Relaxed structures: amorphous Hf82Lu18 oxide

A learned potential made each cell by melting and quenching, and DFT then relaxed it at 0 K.

A cell of the glass, with its volume free (Hf28Lu6O65), relaxed in r2SCAN+rVV10:
99
Lattice="10.6698 0 0 0 10.6698 0 0 0 10.6698" pbc="T T T"
O 4.86 3.384 0.035
O 8.901 6.659 0.43
O 10.544 4.696 0.467
O 4.34 7.24 0.63
O 6.584 1.348 0.654
O 6.373 5.165 0.822
O 1.448 7.284 0.847
O 7.051 8.611 0.834
Hf 2.634 8.882 1.049
O 4.477 9.982 1.004
O 1.459 2.748 1.333
O 8.217 3.326 1.271
O 9.823 8.751 1.489
O 9.344 0.971 1.603
Hf 6.065 3.154 1.784
O 1.499 10.35 1.805
O 4.425 1.822 2.044
Hf 1.568 4.723 2.06
O 3.617 5.189 2.074
Lu 6.259 10.457 2.15
Hf 8.27 7.403 2.296
Hf 2.496 1.381 2.469
Hf 4.549 6.858 2.715
Hf 9.218 2.573 2.933
Hf 10.054 10.178 2.905
O 3.083 8.154 3.031
O 7.997 9.418 2.959
O 7.248 1.828 3.236
O 8.421 5.431 3.186
O 6.494 7.227 3.242
O 10.645 4.01 3.302
O 0.312 1.39 3.485
O 2.43 3.338 3.521
O 5.968 4.181 3.523
O 1.088 6.262 3.457
O 5.559 9.675 4.057
O 2.896 0.501 4.189
O 9.02 7.58 4.236
Hf 10.009 5.635 4.534
O 0.499 9.444 4.511
O 4.624 6.162 4.56
Hf 1.692 7.86 4.611
O 8.848 0.065 4.674
Hf 6.863 5.649 4.669
Hf 0.993 2.679 4.915
Lu 4.18 3.882 4.853
Hf 7.438 8.948 4.893
O 9.126 2.707 4.956
O 5.314 1.896 5.155
Hf 4.438 0.14 5.334
Hf 7.39 1.609 5.353
O 2.784 2.638 5.883
O 0.251 4.259 5.909
O 8.506 5.417 5.915
O 0.455 6.829 5.932
O 6.568 7.345 5.971
O 3.133 8.052 5.968
O 6.502 10.478 6.166
O 5.732 4.811 6.302
O 3.065 5.311 6.295
Hf 10.246 10.403 6.264
O 0.564 1.525 6.574
Hf 4.633 6.588 6.703
O 8.681 8.991 6.652
O 7.31 2.958 6.823
O 3.394 10.655 7.107
O 8.732 0.921 7.162
Hf 1.349 5.43 7.231
Lu 9.445 3.125 7.338
O 0.837 9.46 7.38
Lu 8.633 6.893 7.573
Hf 2.729 1.859 7.686
Hf 2.618 8.822 7.921
Hf 7.419 10.192 7.962
Hf 6.064 3.869 8.13
O 4.582 8.059 8.057
O 4.589 2.432 8.187
O 1.67 3.605 8.17
O 10.205 5.247 8.43
O 4.693 5.426 8.64
O 1.858 6.887 8.553
O 7.42 5.484 8.735
O 7.377 8.343 8.859
O 10.028 7.84 9.115
O 5.823 10.608 9.066
O 10.019 2.419 9.446
O 7.502 3.099 9.444
O 8.649 10.568 9.637
O 2.409 1.596 9.716
O 2.931 9.325 9.797
Lu 5.384 8.656 9.962
Hf 1.09 3.147 10.067
Hf 0.448 6.416 10.068
Lu 4.568 1.242 10.264
Hf 8.797 8.715 10.376
Hf 8.46 1.664 10.544
O 2.224 4.893 10.548
Hf 8.122 4.889 10.527
Hf 4.22 5.267 10.578

A cell of the glass, with its volume free (Hf28Lu6O65), relaxed in r2SCAN+rVV10:
99
Lattice="10.7336 0 0 0 10.7336 0 0 0 10.7336" pbc="T T T"
O 6.152 1.156 0.04
Lu 7.165 5.515 0.049
O 8.488 3.616 0.203
O 4.791 5.178 0.209
Hf 4.154 7.279 0.324
O 10.473 9.844 0.543
Lu 2.208 2.646 0.56
O 3.11 0.663 0.693
Hf 1.774 9.841 0.658
Hf 4.925 10.394 0.721
O 0.666 4.527 0.764
Hf 8.407 9.36 0.835
O 8.612 0.893 0.944
O 0.332 1.658 0.906
O 8.379 7.319 1.127
O 6.524 9.381 1.368
Hf 7.387 2.496 1.462
O 3.643 8.862 1.628
O 5.28 2.936 1.697
O 3.071 6.174 1.77
O 6.941 4.755 2.14
O 5.592 6.97 2.132
Hf 4.726 4.877 2.207
O 2.811 3.702 2.311
Hf 1.49 5.23 2.435
Hf 10.055 0.986 2.499
O 1.25 10.562 2.592
O 8.926 2.588 2.833
O 9.027 9.979 2.775
O 4.858 10.698 2.796
Hf 7.704 6.8 2.99
Hf 4.939 8.665 3.275
Lu 4.478 1.917 3.407
O 9.235 5.356 3.359
O 6.626 2.139 3.771
O 1.302 6.861 3.841
O 6.886 8.623 4.018
Lu 7.781 4.002 4.162
O 9.253 7.605 4.18
O 4.284 4.255 4.294
O 4.116 7.053 4.255
O 0.914 4.442 4.357
Hf 1.734 0.099 4.486
O 2.581 1.941 4.457
O 6.711 5.907 4.518
Hf 8.642 9.411 4.625
O 10.509 0.926 4.689
O 3.349 9.466 4.76
Hf 10.397 6.086 4.877
O 0.838 9.18 5.259
Hf 2.518 3.751 5.432
Hf 2.447 7.587 5.414
O 4.863 0.782 5.581
Hf 5.076 5.751 5.615
O 7.899 0.157 5.794
Hf 6.575 1.721 5.771
O 8.513 2.876 5.809
O 6.173 3.733 6.03
O 2.997 5.681 6.199
O 9.006 5.606 6.371
Hf 10.076 2.008 6.519
O 4.556 7.962 6.543
O 0.581 6.958 6.567
O 9.314 8.92 6.597
O 1.977 0.363 6.693
O 1.078 2.899 6.694
Hf 4.067 10.037 6.745
O 3.549 3.249 7.171
Hf 0.532 9.585 7.211
O 2.373 8.643 7.425
O 5.841 5.861 7.537
Lu 7.676 4.172 7.571
O 5.931 9.767 7.635
Hf 7.917 10.05 7.75
O 9.972 0.429 7.787
O 6.971 1.465 7.819
Hf 9.458 6.937 7.844
Hf 2.344 1.902 8.141
O 7.684 7.986 8.148
O 4.02 0.682 8.295
O 9.416 3 8.289
Hf 5.643 7.82 8.341
O 10.699 8.346 8.736
Lu 4.343 4.702 8.755
Hf 1.694 7.211 8.794
O 0.414 5.684 8.873
O 3.639 6.684 9.049
Hf 5.486 1.867 9.105
O 8.627 5.549 9.131
O 6.225 3.741 9.184
O 1.308 0.009 9.45
O 0.894 2.639 9.429
O 3.602 2.818 9.644
O 8.48 10.188 9.663
Hf 10.187 4.16 9.829
O 4.555 9.092 9.927
Hf 10.204 0.728 9.982
O 6.057 7.156 10.151
O 2.007 7.959 10.613

A cell of the glass, with its volume free (Hf28Lu6O65), relaxed in r2SCAN+rVV10:
99
Lattice="10.6912 0 0 0 10.6912 0 0 0 10.6912" pbc="T T T"
O 8.809 10.661 0.099
O 5.613 0.748 0.259
O 0.53 9.022 0.358
O 7.581 2.262 0.47
Hf 1.291 5.514 0.489
O 3.316 4.98 1.018
O 3.057 8.498 1.044
O 3.434 2.064 1.068
Hf 4.252 10.166 1.118
Lu 1.102 1.552 1.217
O 1.238 3.688 1.236
O 5.663 8.702 1.291
Hf 5.678 2.386 1.598
O 10.221 5.691 1.636
Hf 8.702 4.289 1.816
Lu 4.153 6.812 1.828
Hf 8.64 0.854 1.917
O 9.725 2.543 1.999
O 2.369 10.646 2.007
O 1.65 6.799 2.225
Hf 1.292 8.907 2.204
O 6.779 4.066 2.39
O 10.475 10.638 2.525
Hf 2.772 3.788 2.607
O 4.852 0.474 2.818
O 6.01 6.466 2.945
O 7.095 1.561 2.995
O 7.933 9.845 3.096
O 4.596 3.086 3.177
O 1.838 2.104 3.346
O 10.476 8.19 3.5
O 3.594 5.398 3.572
Hf 0.139 6.187 3.601
O 8.976 5.239 3.731
Hf 3.046 0.545 3.941
Hf 5.539 4.764 3.948
Lu 7.003 7.975 3.938
O 2.688 9.245 4.079
O 1.322 4.582 4.165
Hf 6.332 0.312 4.402
Hf 9.651 9.917 4.372
O 5.378 9.135 4.46
O 9.636 1.138 4.837
Lu 0.587 2.638 5.159
O 4.665 6.531 5.331
O 4.553 0.854 5.369
O 1.838 0.833 5.536
O 4.252 3.801 5.63
O 6.691 4.729 5.601
O 2.039 7.118 5.648
O 7.809 9.825 5.564
O 10.272 6.474 5.742
Hf 3.809 8.369 5.686
Hf 8.663 5.21 5.844
Hf 2.84 5.255 5.759
O 7.455 7.13 5.921
O 6.855 1.665 5.978
O 9.356 3.372 5.993
O 10.682 9.514 6.014
Hf 8.779 1.498 6.74
Hf 5.024 2.32 6.736
O 1.55 4.016 6.766
Hf 0.539 7.906 6.933
Hf 5.779 6.119 7.002
O 5.343 8.366 7.046
O 2.548 9.064 7.235
O 0.167 1.714 7.334
Hf 7.339 8.777 7.346
Hf 1.734 0.337 7.449
O 3.751 5.941 7.609
O 3.275 1.649 7.693
O 8.44 5.07 7.869
O 9.147 7.992 7.932
O 5.555 4.34 8.066
O 8.482 10.508 8.065
O 8.274 2.266 8.54
O 0.609 9.748 8.545
O 5.668 1.674 8.584
Hf 1 3.245 8.555
O 6.847 6.956 8.598
O 0.41 7.233 8.971
Hf 9.29 6.199 9.238
O 2.802 3.656 9.314
O 6.668 9.437 9.311
Lu 7.131 3.803 9.412
Hf 7.245 0.753 9.586
O 0.083 4.701 9.594
Hf 4.11 5.143 9.58
Hf 9.727 9.258 9.617
O 1.429 1.574 9.681
Lu 2.234 8.583 9.656
Hf 3.832 1.818 9.759
O 3.429 10.457 9.914
O 2.621 6.503 9.967
O 5.209 3.462 10.52
Hf 6.67 7.8 10.472
O 8.692 7.729 10.568
O 8.23 5.103 10.688
O 5.325 6.35 10.688

A cell of the glass, with its volume free (Hf28Lu6O65), relaxed in r2SCAN+rVV10:
99
Lattice="10.7912 0 0 0 10.7912 0 0 0 10.7912" pbc="T T T"
Lu 9.754 6.912 0.115
O 8.695 8.779 0.089
O 4.588 0.543 0.293
Lu 0.863 4.243 0.336
O 3.122 9.222 0.285
O 5.066 2.978 0.554
O 7.604 4.674 0.697
O 2.653 5.39 0.908
Hf 6.483 6.459 0.901
Hf 2.464 7.389 0.914
O 2.183 2.826 1.209
Hf 4.936 9.379 1.232
O 6.82 10.559 1.354
O 0.667 8.002 1.463
O 9.716 10.394 1.744
Hf 5.653 1.475 1.834
O 10.29 5.34 1.759
Hf 3.855 3.991 1.902
O 10.199 2.635 1.966
O 8.399 7.012 1.955
Hf 8.064 9.106 1.991
Hf 8.698 3.968 2.143
O 1.894 0.458 2.185
O 5.236 5.465 2.336
O 3.75 7.861 2.305
O 7.343 2.457 2.39
O 6.197 8.018 2.425
Hf 0.514 9.73 2.667
O 4.839 10.539 2.902
O 4.213 2.229 3.022
Hf 1.182 2.43 3.019
Lu 8.798 1.043 3.087
O 2.376 4.123 3.403
Hf 9.639 6.557 3.603
O 9.974 8.581 3.739
Hf 4.916 6.932 3.845
O 7.94 10.053 3.842
Hf 3.23 0.245 3.898
O 10.772 0.625 3.914
O 8.586 4.796 3.965
O 2.049 9.354 4.163
O 0.585 6.31 4.514
O 0.198 3.461 4.553
O 3.155 6.467 4.74
O 2.044 1.673 4.759
O 8.847 2.115 4.92
O 5.889 5.546 5.048
O 8.231 7.193 5.054
Hf 1.737 4.691 5.259
O 5.434 8.186 5.352
Hf 8.752 9.177 5.462
Hf 1.89 7.823 5.592
Hf 10.744 1.597 5.723
O 3.892 0.259 5.786
Hf 8.535 3.876 5.844
O 3.527 3.552 6.006
O 6.834 2.818 6.249
O 7.09 10.1 6.312
O 9.493 0.049 6.413
O 0.005 8.45 6.422
Hf 5.347 4.16 6.469
Hf 6.652 6.916 6.545
O 1.244 3.129 6.749
Hf 2.821 1.716 6.826
O 9.95 4.941 6.844
Hf 5.142 9.765 6.846
O 1.495 6.209 6.91
O 3.049 8.702 6.979
O 1.161 0.583 7.059
O 7.288 5.07 7.265
Hf 7.717 1.075 7.394
O 9.427 2.496 7.361
O 4.746 5.928 7.388
O 5.666 0.929 7.516
O 8.461 7.804 7.473
Hf 10.39 6.772 7.597
O 5.956 8.21 7.95
Lu 10.478 9.994 8.217
Hf 0.16 3.637 8.352
O 5.006 3.623 8.511
O 8.33 10.397 8.732
O 3.158 1.746 8.824
O 4.425 10.144 8.786
Hf 3.737 5.372 9.017
Hf 2.848 9.037 8.989
O 7.132 2.186 9.187
O 2.016 4.366 9.155
O 10.723 7.942 9.155
Hf 5.135 1.598 9.347
Hf 7.502 8.552 9.262
Lu 6.95 4.39 9.395
O 10.332 5.248 9.487
O 1.365 10.254 9.479
O 2.868 7.12 9.658
O 0.383 2.411 9.908
O 7.785 6.571 9.869
O 5.256 5.571 10.328
Lu 2.079 1.1 10.636
O 5.98 8.265 10.7

A cell of the glass, with its volume free (Hf28Lu6O65), relaxed in r2SCAN+rVV10:
99
Lattice="10.7191 0 0 0 10.7191 0 0 0 10.7191" pbc="T T T"
Hf 9.359 2.436 0.029
Lu 8.596 5.922 0.109
O 5.313 1.974 0.387
O 4.904 4.664 0.457
O 0.039 6.583 0.453
O 4.907 9.867 0.549
O 2.704 0.803 0.761
O 7.559 3.827 0.76
O 1.57 9.154 1.17
O 9.249 9.34 1.244
O 8.157 1.39 1.369
Lu 1.532 2.976 1.459
Hf 6.194 0.563 1.592
Hf 1.708 7.058 1.615
O 0.175 1.123 1.652
O 9.925 3.607 1.801
Hf 3.288 9.937 1.966
O 8.694 6.434 2.197
Hf 5.076 3.809 2.256
O 1.578 5.092 2.375
O 3.423 7.926 2.518
Hf 9.444 0.152 2.567
O 3.369 2.916 2.601
Hf 8.11 3.113 2.755
O 6.236 2.176 2.853
O 7.415 10.185 2.925
O 4.862 10.673 3.078
O 0.579 7.402 3.242
O 6.271 7.816 3.218
Hf 8.253 8.127 3.168
O 6.748 4.551 3.308
Lu 10.323 5.475 3.374
O 4.285 5.318 3.45
O 2.023 10.344 3.617
O 9.94 9.47 3.865
O 8.976 1.604 3.954
Hf 4.62 7.223 4.082
Lu 2.596 4.163 4.226
O 1.072 2.551 4.255
O 9.013 4.068 4.504
Hf 0.973 8.751 4.597
O 8.724 6.811 4.719
Hf 6.204 10.178 4.69
Hf 2.151 0.996 5.06
Hf 7.353 5.288 5.057
O 0.958 5.338 5.16
O 2.696 7.506 5.207
O 7.678 8.992 5.257
O 3.76 2.072 5.361
O 4.776 8.973 5.376
Hf 10.058 2.484 5.465
O 5.839 6.464 5.627
O 0.408 0.94 6.169
O 3.373 4.567 6.218
O 10.544 8.347 6.196
O 2.216 9.965 6.164
O 6.356 0.624 6.255
O 6.414 4.066 6.536
Hf 2.126 6.09 6.575
Hf 8.59 7.925 6.706
O 8.555 2.201 6.843
Hf 4.607 3.027 6.928
O 8.241 5.792 6.931
Hf 3.599 8.727 7.027
O 10.635 3.623 7.184
O 3.985 6.771 7.518
Lu 0.47 9.992 7.603
Hf 5.991 6.079 7.734
O 8.846 9.87 7.739
O 1.775 7.964 7.781
Hf 7.465 0.796 7.894
Hf 8.69 4.015 7.925
O 6.777 7.956 7.908
O 2.93 2.469 8.098
O 5.58 1.909 8.431
O 1.636 5.437 8.474
O 4.496 9.693 8.509
O 4.796 4.407 8.551
Hf 1.299 3.406 8.772
O 9.412 7.296 8.811
O 1.91 0.142 8.979
O 7.248 5.038 9.125
O 7.908 2.456 9.224
Hf 0.657 7.132 9.344
Lu 3.869 0.836 9.552
O 9.81 4.239 9.607
O 0.203 9.084 9.649
O 5.216 6.795 9.671
O 7.086 10.363 9.658
Hf 3.617 5.539 9.798
Hf 5.833 8.657 9.783
Hf 6.142 3.43 9.928
Hf 8.859 9.235 9.943
O 9.653 0.505 9.962
O 0.633 2.236 10.217
O 2.388 4.03 10.44
O 2.511 7.058 10.456
Hf 0.885 0.019 10.715
O 7.495 7.883 10.658

A cell of the glass, with its volume free (Hf28Lu6O65), relaxed in r2SCAN+rVV10:
99
Lattice="10.695 0 0 0 10.695 0 0 0 10.695" pbc="T T T"
Hf 8.659 3.026 0.15
O 7.49 10.204 0.068
Hf 3.274 6.405 0.427
Hf 5.69 3.946 0.588
O 9.238 6.503 0.682
Hf 3.076 0.678 0.772
Lu 7.96 8.279 0.895
Hf 0.318 5.157 1.083
O 1.29 7.085 1.108
O 10.205 9.117 1.092
Lu 9.071 0.248 1.375
O 4.913 2.292 1.519
O 4.186 4.93 1.606
O 7.71 2.019 1.8
O 4.589 10.423 1.777
O 9.497 3.902 1.868
O 4.003 7.491 1.946
O 2.031 9.902 2.191
O 2.316 1.771 2.279
O 6.659 7.476 2.285
O 6.536 4.726 2.378
O 1.68 4.462 2.453
O 7.54 10.109 2.657
O 10.251 1.35 2.81
Hf 0.262 8.203 2.837
Hf 5.974 0.925 2.919
Lu 8.385 5.893 2.908
Lu 3.547 3.33 3.043
Hf 5.26 6.189 3.026
O 10.603 6.155 3.041
Hf 3.775 9.114 3.13
O 8.955 8.067 3.212
Hf 1.241 0.631 3.511
Hf 8.811 2.657 3.53
O 2.017 7.599 3.728
Hf 1.577 5.604 4.114
O 5.479 10.02 4.106
O 4.584 1.795 4.196
Hf 7.154 8.699 4.166
O 3.98 5.198 4.256
O 0.236 9.706 4.259
O 8.541 4.371 4.367
O 4.817 7.75 4.399
O 7.365 1.537 4.475
O 7.125 6.625 4.688
O 2.825 9.814 4.934
O 2.318 3.701 5.052
O 1.551 1.275 5.382
O 9.714 2.231 5.369
O 0.253 5.033 5.59
O 2.373 6.404 5.878
O 7.902 9.522 5.876
Hf 3.623 8.039 5.985
Lu 3.957 0.916 6.077
Hf 0.679 3.063 6.109
Lu 7.718 5.073 6.172
Hf 0.963 9.86 6.217
Hf 3.691 4.773 6.291
Hf 8.115 1.175 6.378
O 5.645 4.296 6.351
O 10.372 8.211 6.528
O 10.092 0.221 7.022
O 4.403 9.596 6.982
O 7.831 2.969 7.221
Hf 0.646 6.447 7.186
O 4.574 6.68 7.218
O 5.853 1.252 7.288
O 3.705 2.904 7.331
O 2.027 8.405 7.345
O 9.419 5.723 7.423
O 2.14 0.216 7.688
O 2.036 4.922 7.731
Hf 8.919 9.09 7.69
O 0.788 2.603 8.023
Hf 5.872 3.124 7.994
O 7.877 0.047 8.142
O 6.994 5.469 8.266
Hf 5.852 7.057 8.725
Hf 3.415 9.564 8.754
Hf 0.576 0.822 9.044
Hf 2.523 3.502 9.086
O 0.118 6.873 9.142
O 7.926 7.781 9.095
O 10.331 9.587 9.099
O 5.442 8.993 9.202
Hf 6.321 0.225 9.392
Hf 8.825 5.815 9.356
O 4.529 3.78 9.559
O 4.26 0.501 9.741
O 2.83 7.878 9.797
O 6.748 2.272 9.859
O 10.052 4.291 10.059
O 1.942 1.958 10.219
O 1.852 10.178 10.206
O 9.777 1.412 10.337
O 5.166 6.255 10.335
Hf 0.788 8.38 10.276
O 7.487 4.623 10.533
O 2.023 4.893 10.508
